Relaxed structures from a DFT study of Zn on Ge's site at the 90° Shockley partial in Ge (Fd-3m)

They can include metastable forms and reference structures, such as a clean host or a free molecule. Learned potentials proposed many of the starting structures, and made any amorphous part.

The defect in the dipole's cell (Ge575Zn), relaxed in r2SCAN:
576
Lattice="19.6782 -19.7375 0.0104 21.9969 19.7375 -0.0297 0 0 16.0607" pbc="T T T"
Ge 20.504 -16.854 0.014
Ge 22.788 -16.017 0.013
Ge 22.69 -13.556 0.009
Ge 18.042 -12.744 0.009
Ge 24.971 -12.689 0.008
Ge 11 -10.329 0.007
Ge 18.013 -10.273 0.006
Ge 24.943 -10.244 0.004
Ge 20.336 -9.451 0.006
Ge 20.371 -6.985 0.006
Ge 27.267 -6.984 -0.004
Ge 8.615 -6.151 0.005
Ge 15.724 -6.166 0
Ge 22.696 -6.159 0.004
Ge 29.575 -6.181 0.019
Ge 36.334 -3.807 -0.009
Ge 15.831 -3.692 0.002
Ge 22.806 -3.695 0.005
Ge 29.61 -3.734 0.026
Ge 3.836 -2.877 0.019
Ge 18.202 -2.881 0.002
Ge 25.138 -2.866 -0.002
Ge 18.521 -0.426 0.009
Ge 1.132 0.414 0.031
Ge 20.855 0.417 -0.01
Ge 7.672 2.921 -0.004
Ge 21.15 2.871 0.001
Ge 14.356 3.021 0.016
Ge 23.495 3.7 -0.002
Ge 37.826 3.691 -0.006
Ge 16.658 3.764 0.003
Ge 30.625 6.037 0.018
Ge 16.723 6.203 0.008
Ge 23.612 6.163 -0.002
Ge 19.029 7.003 -0.001
Ge 25.954 6.969 -0.004
Ge 25.986 9.439 -0.004
Ge 12.158 9.466 -0.011
Ge 19.054 9.453 0.004
Ge 14.461 10.255 0.024
Ge 21.358 10.278 -0.006
Ge 28.319 10.253 0.004
Ge 21.322 12.738 -0.006
Ge 28.293 12.733 -0.008
Ge 16.731 13.496 -0.01
Ge 23.628 13.562 -0.011
Ge 23.529 16.024 -0.013
Ge 18.908 16.828 -0.01
Ge 3.497 -0.412 0.081
Ge 7.951 0.45 0.07
Ge 14.436 12.692 0.057
Ge 31.92 -2.978 0.16
Ge 13.924 0.641 0.274
Ge 32.512 -0.639 0.68
Ge 11.602 0.649 1.304
Ge 34.815 -0.64 1.737
Ge 11.039 3.003 1.842
Ge 12.195 -6.093 1.94
Ge 12.233 -3.584 1.874
Ge 24.336 0.41 1.94
Ge 8.715 7.073 1.94
Ge 17.048 -16.856 2.018
Ge 19.343 -16.019 2.024
Ge 19.226 -13.559 2.014
Ge 26.122 -13.521 2
Ge 14.489 -12.811 2.008
Ge 21.531 -12.732 2.014
Ge 14.493 -10.311 2.004
Ge 21.497 -10.272 2.01
Ge 28.375 -10.241 1.984
Ge 9.835 -9.453 2.015
Ge 16.83 -9.471 2.015
Ge 30.69 -9.486 2.005
Ge 23.801 -9.435 2.013
Ge 30.683 -7.064 2.01
Ge 16.87 -6.988 2.019
Ge 23.831 -6.982 2.011
Ge 9.844 -6.94 2.007
Ge 19.214 -6.172 2.016
Ge 26.142 -6.161 2.005
Ge 5.038 -3.689 2.033
Ge 19.325 -3.702 2.021
Ge 26.237 -3.706 2.007
Ge 35.234 -3.028 2.019
Ge 21.674 -2.873 2.01
Ge 28.549 -2.901 2.044
Ge 7.36 -2.829 2.04
Ge 14.674 -2.82 1.986
Ge 21.966 -0.417 1.992
Ge 28.822 -0.439 1.959
Ge 17.488 0.421 2.039
Ge 39.376 0.416 1.991
Ge 4.265 2.889 2.014
Ge 17.715 2.881 2.015
Ge 24.638 2.865 2.005
Ge 34.15 3.504 1.97
Ge 27.021 3.645 1.995
Ge 20.035 3.702 2.01
Ge 6.51 3.772 1.98
Ge 13.268 3.898 1.996
Ge 34.145 6.03 1.975
Ge 27.123 6.126 1.998
Ge 20.147 6.161 2.008
Ge 13.297 6.306 2.012
Ge 29.486 6.919 2.025
Ge 15.608 7.034 2.015
Ge 22.467 6.991 2.004
Ge 29.501 9.421 2.014
Ge 15.613 9.465 2.028
Ge 22.504 9.455 2.005
Ge 17.909 10.275 2.011
Ge 24.826 10.277 2
Ge 17.872 12.721 2.013
Ge 24.801 12.745 2
Ge 20.161 13.551 2.004
Ge 27.121 13.578 2
Ge 20.06 16.004 1.997
Ge 22.34 16.846 1.994
Ge 22.023 19.309 2.004
Ge 32.975 -6.279 2.103
Ge 15.175 -0.386 2.085
Ge 4.673 0.436 2.087
Ge 31.663 2.782 2.081
Ge 32.959 -3.852 2.165
Ge 7.086 -0.356 2.195
Ge 31.121 0.357 2.412
Ge 11.739 -0.359 3.606
Ge 35.766 0.349 3.835
Ge 11.129 -2.769 3.908
Ge 38.178 -0.439 3.94
Ge 27.671 0.385 3.938
Ge 9.886 3.857 3.863
Ge 9.87 6.282 3.925
Ge 20.514 -16.85 4.031
Ge 22.794 -16.009 4.032
Ge 15.716 -13.591 4.012
Ge 22.686 -13.556 4.022
Ge 18.037 -12.756 4.019
Ge 24.975 -12.724 4.017
Ge 11 -10.319 4.02
Ge 18.014 -10.287 4.018
Ge 24.936 -10.278 4.016
Ge 20.335 -9.461 4.018
Ge 27.229 -9.459 4
Ge 13.327 -9.441 4.003
Ge 20.373 -6.996 4.018
Ge 27.233 -7.03 4.011
Ge 13.347 -6.934 3.983
Ge 29.544 -6.297 4.016
Ge 22.692 -6.163 4.017
Ge 8.685 -6.063 4.026
Ge 15.708 -6.137 4.024
Ge 29.572 -3.89 4.028
Ge 15.786 -3.652 4.034
Ge 22.802 -3.704 4.014
Ge 8.672 -3.54 4.021
Ge 3.807 -2.885 4.03
Ge 18.179 -2.866 4.029
Ge 25.124 -2.878 4.01
Ge 3.48 -0.421 4.036
Ge 25.355 -0.42 3.985
Ge 1.155 0.424 4.013
Ge 20.869 0.415 4.036
Ge 28.156 2.819 4.032
Ge 35.472 2.822 3.96
Ge 14.289 2.909 3.982
Ge 21.153 2.872 4.019
Ge 7.621 3.019 4.014
Ge 16.6 3.71 4.017
Ge 23.496 3.698 4.008
Ge 37.8 3.675 3.982
Ge 16.698 6.166 4.021
Ge 23.619 6.167 4.008
Ge 32.991 6.907 3.998
Ge 19.008 6.98 4.013
Ge 25.963 6.98 4
Ge 12.159 7.075 4.016
Ge 19.041 9.434 4.014
Ge 12.152 9.496 4.024
Ge 26.002 9.46 4.004
Ge 14.467 10.245 4.043
Ge 21.344 10.268 4.013
Ge 28.34 10.296 4.01
Ge 21.313 12.727 4.011
Ge 28.339 12.792 4.004
Ge 16.726 13.517 4.032
Ge 23.616 13.553 4.005
Ge 23.51 16.011 4.001
Ge 18.908 16.845 4.002
Ge 36.341 -3.778 4.052
Ge 18.498 -0.41 4.088
Ge 14.031 0.445 4.064
Ge 30.608 3.562 4.142
Ge 30.633 6.071 4.068
Ge 14.45 12.67 4.078
Ge 31.804 -2.998 4.187
Ge 8.05 0.63 4.297
Ge 31.241 -0.643 4.721
Ge 10.359 0.64 5.34
Ge 28.919 -0.634 5.756
Ge 39.354 0.407 5.944
Ge 10.92 2.983 5.871
Ge 17.01 -16.866 6.027
Ge 19.316 -16.032 6.034
Ge 19.216 -13.569 6.031
Ge 26.12 -13.506 6.04
Ge 14.543 -12.755 6.023
Ge 21.522 -12.743 6.031
Ge 14.519 -10.273 6.01
Ge 21.487 -10.283 6.029
Ge 28.383 -10.251 6.003
Ge 9.836 -9.455 6.031
Ge 16.851 -9.454 6.023
Ge 23.791 -9.454 6.023
Ge 30.684 -9.455 6.04
Ge 16.886 -6.982 6.021
Ge 23.814 -7.005 6.026
Ge 30.68 -7.032 6.048
Ge 9.843 -6.948 6.03
Ge 19.227 -6.169 6.024
Ge 26.12 -6.197 6.019
Ge 12.189 -6.099 6.006
Ge 26.183 -3.76 6.023
Ge 5.021 -3.707 6.026
Ge 19.341 -3.705 6.024
Ge 12.22 -3.594 5.983
Ge 28.487 -3.013 6.011
Ge 21.687 -2.872 6.024
Ge 35.175 -2.922 6.033
Ge 7.324 -2.824 6.018
Ge 34.896 -0.451 5.959
Ge 21.987 -0.419 6.035
Ge 24.321 0.425 6.016
Ge 4.274 2.902 6.027
Ge 17.695 2.873 6.029
Ge 24.628 2.879 6.022
Ge 13.229 3.744 5.999
Ge 20.023 3.696 6.02
Ge 27.002 3.684 6.019
Ge 34.309 3.652 6.017
Ge 6.523 3.796 6.043
Ge 34.218 6.13 6.007
Ge 13.265 6.192 6.009
Ge 20.141 6.159 6.021
Ge 27.107 6.156 6.018
Ge 15.573 6.989 6.03
Ge 22.464 6.984 6.015
Ge 29.464 6.958 6.044
Ge 8.73 7.053 5.959
Ge 15.596 9.431 6.047
Ge 22.502 9.447 6.016
Ge 29.494 9.447 6.023
Ge 17.9 10.243 6.023
Ge 24.823 10.268 6.012
Ge 17.876 12.687 6.022
Ge 24.794 12.735 6.009
Ge 20.156 13.553 6.016
Ge 27.111 13.566 6.008
Ge 20.064 16.013 6.012
Ge 22.347 16.85 6.009
Ge 22.041 19.319 5.983
Ge 32.981 -6.262 6.091
Ge 32.954 -3.838 6.15
Ge 14.629 -2.819 6.066
Ge 6.807 -0.385 6.127
Ge 4.506 0.433 6.067
Ge 17.315 0.426 6.096
Ge 31.979 2.799 6.13
Ge 14.891 -0.349 6.203
Ge 32.616 0.387 6.443
Ge 10.229 -0.391 7.619
Ge 10.854 -2.806 7.915
Ge 27.953 0.352 7.862
Ge 36.041 0.378 7.934
Ge 9.889 3.845 7.912
Ge 20.509 -16.854 8.04
Ge 22.79 -16.016 8.041
Ge 15.725 -13.572 8.04
Ge 22.692 -13.556 8.038
Ge 18.044 -12.743 8.04
Ge 24.972 -12.688 8.037
Ge 11.003 -10.309 8.043
Ge 18.015 -10.272 8.037
Ge 24.945 -10.244 8.034
Ge 13.338 -9.465 8.021
Ge 20.337 -9.45 8.036
Ge 27.247 -9.425 8.011
Ge 13.374 -6.974 7.998
Ge 20.372 -6.985 8.038
Ge 27.269 -6.983 8.027
Ge 15.726 -6.164 8.031
Ge 22.696 -6.159 8.035
Ge 8.615 -6.149 8.036
Ge 36.327 -3.796 8.016
Ge 8.533 -3.672 8.027
Ge 15.831 -3.692 8.033
Ge 22.807 -3.696 8.036
Ge 3.837 -2.876 8.05
Ge 18.203 -2.88 8.032
Ge 25.138 -2.869 8.029
Ge 18.521 -0.426 8.04
Ge 25.526 -0.424 7.962
Ge 38.345 -0.436 7.987
Ge 20.855 0.417 8.021
Ge 28.202 2.822 7.987
Ge 35.511 2.818 8.038
Ge 7.673 2.92 8.026
Ge 21.143 2.871 8.028
Ge 14.354 3.02 8.048
Ge 23.485 3.703 8.025
Ge 37.82 3.696 8.023
Ge 16.655 3.764 8.035
Ge 30.64 6.085 8.038
Ge 16.721 6.203 8.038
Ge 23.607 6.165 8.026
Ge 9.863 6.268 7.968
Ge 32.994 6.921 8.018
Ge 12.162 7.041 8.012
Ge 19.027 7.004 8.031
Ge 25.948 6.976 8.027
Ge 25.983 9.445 8.023
Ge 12.158 9.465 8.02
Ge 19.052 9.453 8.034
Ge 21.355 10.28 8.025
Ge 28.314 10.266 8.03
Ge 21.323 12.739 8.023
Ge 28.291 12.742 8.019
Ge 16.726 13.505 8.018
Ge 23.627 13.564 8.019
Ge 23.531 16.025 8.017
Ge 18.901 16.832 8.017
Ge 29.577 -6.181 8.05
Ge 29.613 -3.734 8.061
Ge 3.499 -0.412 8.111
Ge 1.135 0.415 8.06
Ge 7.952 0.45 8.101
Ge 30.622 3.58 8.06
Ge 14.461 10.255 8.055
Ge 14.436 12.69 8.088
Ge 31.924 -2.971 8.191
Ge 13.923 0.641 8.305
Ge 32.485 -0.626 8.731
Ge 11.601 0.65 9.335
Ge 34.803 -0.631 9.771
Ge 12.233 -3.583 9.905
Ge 11.039 3.003 9.874
Ge 17.056 -16.856 10.044
Ge 19.349 -16.017 10.047
Ge 19.229 -13.558 10.045
Ge 26.123 -13.52 10.03
Ge 14.492 -12.808 10.047
Ge 21.533 -12.73 10.043
Ge 14.495 -10.309 10.038
Ge 21.499 -10.27 10.041
Ge 28.376 -10.239 10.015
Ge 16.832 -9.469 10.047
Ge 30.691 -9.484 10.036
Ge 23.803 -9.433 10.043
Ge 30.683 -7.061 10.044
Ge 23.833 -6.98 10.043
Ge 9.844 -6.937 10.04
Ge 19.215 -6.17 10.046
Ge 26.144 -6.158 10.035
Ge 12.195 -6.091 9.972
Ge 26.24 -3.704 10.04
Ge 35.227 -3.023 10.045
Ge 21.675 -2.872 10.041
Ge 14.675 -2.819 10.017
Ge 21.971 -0.416 10.022
Ge 28.819 -0.435 10.002
Ge 24.343 0.41 9.972
Ge 39.375 0.415 10.017
Ge 4.266 2.89 10.044
Ge 17.715 2.881 10.046
Ge 24.644 2.867 10.016
Ge 34.157 3.51 10.042
Ge 27.029 3.649 10.015
Ge 20.035 3.703 10.041
Ge 6.51 3.773 10.011
Ge 13.268 3.898 10.029
Ge 34.148 6.036 10.027
Ge 27.123 6.131 10.018
Ge 20.147 6.162 10.038
Ge 13.297 6.306 10.043
Ge 15.608 7.034 10.046
Ge 22.466 6.992 10.035
Ge 8.716 7.074 9.971
Ge 29.5 9.43 10.03
Ge 22.504 9.456 10.034
Ge 17.909 10.276 10.04
Ge 24.826 10.278 10.031
Ge 17.872 12.722 10.038
Ge 24.801 12.746 10.03
Ge 20.161 13.552 10.032
Ge 27.121 13.578 10.031
Ge 20.06 16.005 10.023
Ge 22.34 16.846 10.022
Ge 22.022 19.31 10.03
Ge 9.836 -9.449 10.054
Ge 16.871 -6.987 10.05
Ge 32.976 -6.277 10.132
Ge 5.039 -3.689 10.063
Ge 19.327 -3.7 10.051
Ge 28.551 -2.896 10.077
Ge 7.361 -2.829 10.071
Ge 15.175 -0.385 10.116
Ge 4.673 0.436 10.117
Ge 17.488 0.421 10.069
Ge 29.483 6.935 10.057
Ge 15.614 9.465 10.058
Ge 32.957 -3.851 10.198
Ge 7.086 -0.356 10.225
Ge 31.67 2.801 10.156
Ge 31.108 0.376 10.469
Ge 11.739 -0.358 11.637
Ge 11.129 -2.769 11.939
Ge 35.769 0.345 11.878
Ge 9.886 3.857 11.895
Ge 15.718 -13.592 12.049
Ge 18.04 -12.756 12.05
Ge 24.977 -12.721 12.048
Ge 18.015 -10.285 12.049
Ge 24.938 -10.274 12.046
Ge 20.337 -9.459 12.048
Ge 27.234 -9.452 12.03
Ge 13.324 -9.444 12.036
Ge 20.374 -6.994 12.048
Ge 27.238 -7.02 12.042
Ge 13.347 -6.935 12.014
Ge 29.55 -6.282 12.049
Ge 22.694 -6.16 12.048
Ge 22.805 -3.7 12.045
Ge 25.127 -2.871 12.042
Ge 25.368 -0.414 12.018
Ge 38.178 -0.442 11.966
Ge 1.153 0.423 12.04
Ge 27.68 0.409 11.978
Ge 28.172 2.848 12.04
Ge 35.5 2.822 12.022
Ge 14.291 2.91 12.013
Ge 21.163 2.872 12.044
Ge 7.62 3.019 12.045
Ge 16.603 3.71 12.049
Ge 23.51 3.697 12.032
Ge 37.821 3.673 12.005
Ge 23.624 6.166 12.035
Ge 9.871 6.283 11.955
Ge 32.977 6.894 12.047
Ge 19.01 6.98 12.044
Ge 25.969 6.976 12.031
Ge 12.159 7.076 12.047
Ge 19.043 9.434 12.043
Ge 26.005 9.456 12.032
Ge 21.347 10.267 12.043
Ge 28.344 10.288 12.04
Ge 21.314 12.727 12.04
Ge 28.34 12.786 12.033
Ge 23.617 13.552 12.035
Ge 23.51 16.011 12.03
Ge 18.911 16.842 12.03
Ge 20.515 -16.849 12.059
Ge 22.795 -16.008 12.061
Ge 22.688 -13.554 12.052
Ge 11 -10.329 12.055
Ge 8.684 -6.064 12.058
Ge 15.707 -6.137 12.055
Ge 29.581 -3.868 12.064
Ge 36.343 -3.78 12.075
Ge 15.787 -3.652 12.064
Ge 8.672 -3.54 12.052
Ge 3.808 -2.887 12.06
Ge 18.18 -2.865 12.059
Ge 3.479 -0.422 12.065
Ge 18.501 -0.409 12.117
Ge 14.032 0.445 12.095
Ge 20.873 0.415 12.065
Ge 30.614 6.056 12.075
Ge 16.7 6.167 12.052
Ge 12.153 9.498 12.054
Ge 14.469 10.246 12.073
Ge 14.452 12.673 12.108
Ge 16.729 13.514 12.057
Ge 31.816 -2.974 12.212
Ge 30.602 3.571 12.221
Ge 8.049 0.63 12.328
Ge 31.301 -0.599 12.789
Ge 10.359 0.64 13.37
Ge 28.949 -0.6 13.796
Ge 10.921 2.983 13.902
Ge 14.516 -10.279 14.04
Ge 28.383 -10.248 14.033
Ge 26.123 -6.189 14.05
Ge 12.188 -6.101 14.037
Ge 12.219 -3.595 14.013
Ge 28.492 -2.983 14.042
Ge 7.323 -2.824 14.048
Ge 34.895 -0.487 13.998
Ge 24.323 0.427 14.046
Ge 39.355 0.403 13.973
Ge 34.249 3.559 14.028
Ge 13.23 3.745 14.029
Ge 20.033 3.695 14.049
Ge 27.009 3.678 14.047
Ge 27.114 6.15 14.048
Ge 34.215 6.065 14.035
Ge 13.267 6.193 14.039
Ge 22.47 6.98 14.045
Ge 8.73 7.054 13.989
Ge 22.505 9.445 14.047
Ge 24.827 10.262 14.043
Ge 24.795 12.731 14.04
Ge 20.159 13.552 14.046
Ge 27.114 13.558 14.039
Ge 20.064 16.012 14.042
Ge 22.348 16.849 14.039
Ge 22.041 19.318 14.012
Ge 17.016 -16.867 14.058
Ge 19.322 -16.034 14.064
Ge 19.216 -13.57 14.062
Ge 26.12 -13.505 14.07
Ge 14.525 -12.765 14.052
Ge 21.523 -12.743 14.061
Ge 21.487 -10.282 14.059
Ge 9.833 -9.46 14.062
Ge 16.848 -9.456 14.053
Ge 23.792 -9.452 14.053
Ge 30.685 -9.453 14.069
Ge 9.842 -6.952 14.061
Ge 16.884 -6.981 14.051
Ge 23.816 -7 14.056
Ge 30.681 -7.028 14.077
Ge 32.983 -6.259 14.12
Ge 19.225 -6.169 14.054
Ge 5.021 -3.711 14.057
Ge 19.34 -3.703 14.054
Ge 26.191 -3.749 14.053
Ge 21.687 -2.871 14.054
Ge 35.192 -2.946 14.067
Ge 14.629 -2.82 14.096
Ge 21.989 -0.417 14.065
Ge 4.504 0.433 14.097
Ge 17.317 0.427 14.126
Zn 31.918 2.796 14.135
Ge 4.271 2.902 14.058
Ge 17.703 2.874 14.059
Ge 24.636 2.881 14.051
Ge 6.521 3.796 14.074
Ge 20.146 6.159 14.051
Ge 29.473 6.943 14.075
Ge 15.575 6.989 14.06
Ge 15.598 9.433 14.077
Ge 29.495 9.433 14.055
Ge 17.902 10.242 14.052
Ge 17.878 12.686 14.05
Ge 32.955 -3.831 14.176
Ge 6.805 -0.385 14.158
Ge 14.892 -0.349 14.233
Ge 32.699 0.464 14.505
Ge 10.228 -0.391 15.649
Ge 10.854 -2.807 15.945
Ge 27.946 0.374 15.894
Ge 9.889 3.845 15.942
Ge 13.332 -9.471 16.049
Ge 27.246 -9.425 16.041
Ge 13.371 -6.978 16.028
Ge 25.528 -0.421 15.993
Ge 38.352 -0.441 16.021
Ge 36.055 0.372 15.961
Ge 28.196 2.843 16.043
Ge 35.521 2.816 16.025
Ge 30.606 3.533 16.031
Ge 9.862 6.269 15.998
Ge 32.975 6.894 16.028
Ge 12.162 7.041 16.041
Ge 15.722 -13.576 16.063
Ge 8.532 -3.672 16.057
